Relaxed point defects in Mg3RuO6 (R3)

Each is one defect in a periodic cell, named by the atoms that it adds and removes. Nearby atoms may have rearranged, and its site needn't be the most stable one. Unless it was free, the lattice is the bulk crystal's, which may come from another functional.

One O vacancy (Mg24O47Ru8, net moment 18 μB), relaxed in r2SCAN:
79
Lattice="5.1085 8.8481 0 0 -17.6963 0 0 -29.4938 -9.1437" pbc="T T T"
Mg 2.482 -39.903 -8.934
Mg 0.016 -35.376 -8.832
Mg 5.093 -35.354 -8.838
Mg 2.564 -30.949 -8.837
O 3.242 -26.504 -8.082
O 0.659 -39.823 -8.05
O 0.937 -37.013 -8.026
O 3.243 -35.438 -8.002
O 0.953 -33.762 -8.031
O 3.496 -32.594 -8.044
O 0.67 -30.938 -8.047
O 3.428 -29.32 -7.979
O 0.937 -24.898 -8.031
O 3.527 -23.668 -8.011
O 3.37 -20.557 -8.023
O 0.983 -28.267 -7.795
Ru 4.915 -20.648 -7.166
Ru 2.564 -25.014 -7.051
Ru 0.005 -38.356 -7.045
Ru 2.579 -33.911 -7.047
Mg 2.724 -27.84 -6.691
Mg 0.067 -32.47 -6.63
Mg 0.008 -23.587 -6.599
Mg 2.477 -19.118 -6.548
O 1.868 -32.574 -5.809
O 4.411 -28.163 -5.789
O 1.793 -26.343 -5.816
O 4.077 -25.076 -5.822
O 1.848 -23.703 -5.81
O 1.525 -20.702 -5.81
O 4.368 -19.374 -5.811
O 1.756 -17.472 -5.785
O 4.08 -16.263 -5.816
O 4.29 -13.086 -5.814
O 4.747 -21.814 -5.742
Mg 0.019 -26.56 -4.919
Mg 5.102 -8.823 -4.881
Mg 2.5 -22.116 -4.818
Mg 2.666 -13.444 -4.732
Mg 2.558 -25.06 -4.283
Mg 2.551 -16.276 -4.264
Mg 5.1 -11.774 -4.279
Mg 4.999 -20.638 -4.034
O 0.69 -25.066 -3.462
O 0.89 -22.274 -3.462
O 3.498 -17.88 -3.469
O 3.19 -11.821 -3.542
O 0.931 -10.186 -3.531
O 3.49 -8.986 -3.47
O 3.499 -5.73 -3.482
O 3.151 -20.694 -3.443
O 0.918 -19.008 -3.447
O 0.681 -16.222 -3.434
O 3.467 -14.681 -3.399
O 0.973 -13.41 -3.435
Ru 0.01 -23.612 -2.462
Ru 2.517 -19.158 -2.456
Ru 2.563 -10.328 -2.518
Ru 5.104 -5.912 -2.456
Mg 0.007 -8.88 -2.06
Mg 2.529 -13.299 -1.969
Mg 5.089 -8.844 -2.022
Mg 2.55 -4.403 -2.004
O 1.739 -11.615 -1.283
O 4.053 -10.383 -1.27
O 1.833 -9.014 -1.27
O 4.046 -1.518 -1.255
O 1.817 -17.825 -1.231
O 1.482 -14.811 -1.178
O 4.38 -13.44 -1.245
O 4.319 -7.201 -1.186
O 1.51 -5.904 -1.239
O 4.383 -4.576 -1.241
O 1.751 -2.743 -1.224
O 4.381 1.634 -1.232
Mg 2.502 -7.349 -0.366
Mg 2.626 1.47 -0.364
Mg 5.088 -2.947 -0.327
Mg 5.091 5.887 -0.331
